Relaxed structures: P-3m1 BaMg2Bi2(10-11) on Fm-3m CaO(100)

2 cells of BaMg2Bi2(10-11) on 8 of CaO(100), with [1-210] along [001]; the film is strained by +3.5% and −1.4% in the plane and −0.3% along its normal. The learned potential PET-MAD placed the film on the substrate, for up to three pairs of terminations. DFT then relaxed up to 6 Å on each side of the interface, with the rest of the substrate held and the rest of the film rigid, and the same atoms of each slab alone.

The interface (12 Ba, 24 Bi, 64 Ca, 24 Mg and 64 O atoms), relaxed in r2SCAN+rVV10:
188
Lattice="3.3892 3.3892 0 -13.5567 13.5567 0 0 0 53.76" pbc="T T F"
O -0.001 3.386 7.233
O 3.389 3.386 7.233
Ca -1.694 5.081 7.202
Ca 1.696 5.081 7.202
O -3.39 6.775 7.233
O -0.001 6.775 7.233
Ca -5.083 8.47 7.202
Ca -1.694 8.47 7.202
O -6.779 10.165 7.233
O -3.39 10.165 7.233
Ca -8.472 11.859 7.202
Ca -5.083 11.859 7.202
O -10.168 13.554 7.233
O -6.779 13.554 7.233
Ca -11.861 15.248 7.202
Ca -8.472 15.248 7.202
Ca 0.001 -0.001 9.568
O 1.694 1.694 9.578
Ca -3.388 3.388 9.568
Ca 0.001 3.388 9.568
O -1.695 5.084 9.578
O 1.694 5.084 9.578
Ca -6.778 6.777 9.568
Ca -3.389 6.777 9.568
O -5.085 8.473 9.578
O -1.695 8.473 9.578
Ca -10.167 10.167 9.568
Ca -6.778 10.166 9.568
O -8.474 11.862 9.578
O -5.085 11.862 9.578
Ca -10.167 13.556 9.568
O -8.474 15.251 9.578
O 0 0 11.96
Ca -1.695 1.695 11.96
Ca 1.695 1.695 11.96
O -3.389 3.389 11.96
O 0 3.389 11.96
Ca -5.084 5.084 11.96
Ca -1.695 5.084 11.96
O -6.778 6.778 11.96
O -3.389 6.778 11.96
Ca -8.473 8.473 11.96
Ca -5.084 8.473 11.96
O -10.167 10.167 11.96
O -6.778 10.168 11.96
Ca -11.862 11.862 11.96
Ca -8.473 11.862 11.96
O -10.167 13.557 11.96
Ca 0 0 14.356
O -1.695 1.695 14.356
O 1.695 1.695 14.356
Ca -3.389 3.389 14.356
Ca 0 3.389 14.356
O -5.084 5.084 14.356
O -1.695 5.084 14.356
Ca -6.778 6.778 14.356
Ca -3.389 6.778 14.356
O -8.473 8.473 14.356
O -5.084 8.473 14.356
Ca -10.167 10.167 14.356
Ca -6.778 10.168 14.356
O -11.862 11.862 14.356
O -8.473 11.862 14.356
Ca -10.167 13.557 14.356
O 0 0 16.753
Ca -1.695 1.695 16.753
Ca 1.695 1.695 16.753
O -3.389 3.389 16.753
O 0 3.389 16.753
Ca -5.084 5.084 16.753
Ca -1.695 5.084 16.753
O -6.778 6.778 16.753
O -3.389 6.778 16.753
Ca -8.473 8.473 16.753
Ca -5.084 8.473 16.753
O -10.167 10.167 16.753
O -6.778 10.168 16.753
Ca -11.862 11.862 16.753
Ca -8.473 11.862 16.753
O -10.167 13.557 16.753
Ca 0 0 19.149
O -1.695 1.695 19.149
O 1.695 1.695 19.149
Ca -3.389 3.389 19.149
Ca 0 3.389 19.149
O -5.084 5.084 19.149
O -1.695 5.084 19.149
Ca -6.778 6.778 19.149
Ca -3.389 6.778 19.149
O -8.473 8.473 19.149
O -5.084 8.473 19.149
Ca -10.167 10.167 19.149
Ca -6.778 10.168 19.149
O -11.862 11.862 19.149
O -8.473 11.862 19.149
Ca -10.167 13.557 19.149
Ca -1.68 1.712 21.516
O -3.383 3.406 21.529
O 0.034 3.384 21.54
Ca -1.693 5.101 21.539
Ca -5.113 8.421 21.538
Ca -1.717 8.453 21.541
O -6.771 10.136 21.54
Ca -5.099 11.85 21.515
Ca -11.84 11.886 21.541
Ca -8.488 11.862 21.54
O -6.793 13.553 21.53
Ca -11.808 15.284 21.538
O 0.043 0.044 21.562
O -3.425 6.766 21.555
O -3.43 10.128 21.562
O -10.152 13.595 21.556
O -1.701 1.735 23.749
O -5.12 11.872 23.747
O -1.761 8.418 23.792
O -11.801 11.935 23.791
Ca -3.371 3.422 23.871
Ca -0.011 3.446 23.919
O -1.636 5.104 23.931
Ca -3.492 10.06 23.913
Ca -6.831 10.181 23.917
O -8.489 11.808 23.936
Ca -6.807 13.541 23.874
Ca -13.442 13.665 23.91
Ca -3.385 6.685 24.036
Ca -10.071 13.556 24.034
O -5.211 8.329 24.192
O -11.71 15.385 24.191
Mg 2.018 2.153 26.201
Mg -5.528 8.166 26.202
Bi -0.64 1.695 27.048
Bi -5.064 10.829 27.044
Ba -0.681 5.4 27.375
Bi -4.063 5.912 27.413
Ba -8.768 10.875 27.371
Bi -9.273 14.258 27.411
Mg -3.338 8.697 28.397
Mg -12.057 13.532 28.399
Mg -0.669 2.265 29.949
Mg -5.623 10.868 29.948
Bi -0.06 5.08 30.788
Bi -8.438 10.259 30.787
Ba -3.634 5.345 31.004
Ba -8.704 13.829 31.004
Bi -3.816 8.928 31.291
Bi -12.289 14.012 31.291
Mg 1.876 3.242 32.114
Mg -6.597 8.325 32.114
Mg -0.331 5.449 33.716
Mg -8.804 10.533 33.716
Bi -3.11 4.845 34.538
Bi -8.194 13.318 34.538
Ba -3.319 8.433 34.782
Ba -11.792 13.517 34.782
Bi 1.561 3.55 35.028
Bi -6.912 8.634 35.028
Mg -1.219 2.948 35.851
Mg -6.303 11.421 35.851
Mg -3.426 5.155 37.453
Mg -8.51 13.628 37.453
Bi -2.816 7.94 38.275
Bi -11.289 13.024 38.275
Ba 2.059 3.056 38.519
Ba -6.414 8.139 38.519
Bi -1.534 3.256 38.765
Bi -6.618 11.729 38.765
Mg -0.925 6.043 39.587
Mg -9.398 11.127 39.587
Mg -3.132 8.25 41.19
Mg -11.605 13.334 41.19
Bi 2.561 2.562 42.011
Bi -5.912 7.646 42.011
Ba -1.036 2.762 42.255
Ba -6.12 11.235 42.255
Bi -1.253 6.374 42.522
Bi -9.726 11.458 42.522
Mg -4.047 5.782 43.376
Mg -9.131 14.255 43.376
Mg 2.124 3.007 44.889
Mg -6.349 8.091 44.889
Bi -0.585 2.327 45.824
Bi -5.669 10.8 45.824
Ba -0.77 5.894 46.003
Ba -9.243 10.978 46.003
Bi -4.365 6.108 46.291
Bi -9.449 14.581 46.291
Mg -3.74 8.871 46.573
Mg -12.213 13.955 46.573

The strained slab of P-3m1 BaMg2Bi2(10-11) alone (12 Ba, 24 Bi and 24 Mg atoms), relaxed in r2SCAN+rVV10:
60
Lattice="3.3892 3.3892 0 -13.5567 13.5567 0 0 0 33.6" pbc="T T F"
Mg 2.481 2.641 6.882
Mg -5.992 7.724 6.882
Bi -0.284 2.017 7.147
Bi -5.368 10.489 7.147
Ba -0.475 5.595 7.473
Ba -8.948 10.679 7.473
Bi -4.043 5.774 7.611
Bi -9.126 14.247 7.611
Mg -3.372 8.493 8.575
Mg -11.845 13.577 8.575
Mg -0.597 2.331 10.088
Mg -5.681 10.804 10.088
Bi 0.004 5.119 10.93
Bi -8.469 10.202 10.93
Ba -3.605 5.335 11.184
Ba -8.689 13.807 11.184
Bi -3.806 8.923 11.448
Bi -12.279 14.007 11.448
Mg 1.887 3.237 12.27
Mg -6.586 8.321 12.27
Mg -0.321 5.444 13.873
Mg -8.793 10.528 13.873
Bi -3.1 4.84 14.694
Bi -8.183 13.313 14.694
Ba -3.308 8.429 14.938
Ba -11.781 13.512 14.938
Bi 1.572 3.546 15.184
Bi -6.901 8.629 15.184
Mg -1.208 2.943 16.007
Mg -6.292 11.416 16.007
Mg -3.416 5.15 17.61
Mg -8.5 13.623 17.61
Bi -2.806 7.935 18.431
Bi -11.279 13.019 18.431
Ba 2.07 3.051 18.675
Ba -6.403 8.135 18.675
Bi -1.523 3.252 18.921
Bi -6.607 11.725 18.921
Mg -0.914 6.038 19.744
Mg -9.387 11.122 19.744
Mg -3.122 8.245 21.346
Mg -11.595 13.329 21.346
Bi -5.901 7.641 22.168
Bi -10.985 16.114 22.168
Ba -1.026 2.757 22.412
Ba -6.109 11.23 22.412
Bi -1.243 6.369 22.679
Bi -9.716 11.453 22.679
Mg -4.037 5.777 23.533
Mg -9.12 14.25 23.533
Mg 2.135 3.002 25.046
Mg -6.338 8.086 25.046
Bi -0.574 2.322 25.98
Bi -5.658 10.795 25.98
Ba -0.759 5.889 26.16
Ba -9.232 10.973 26.16
Bi -4.355 6.103 26.448
Bi -9.438 14.576 26.448
Mg -3.729 8.866 26.729
Mg -12.202 13.95 26.729
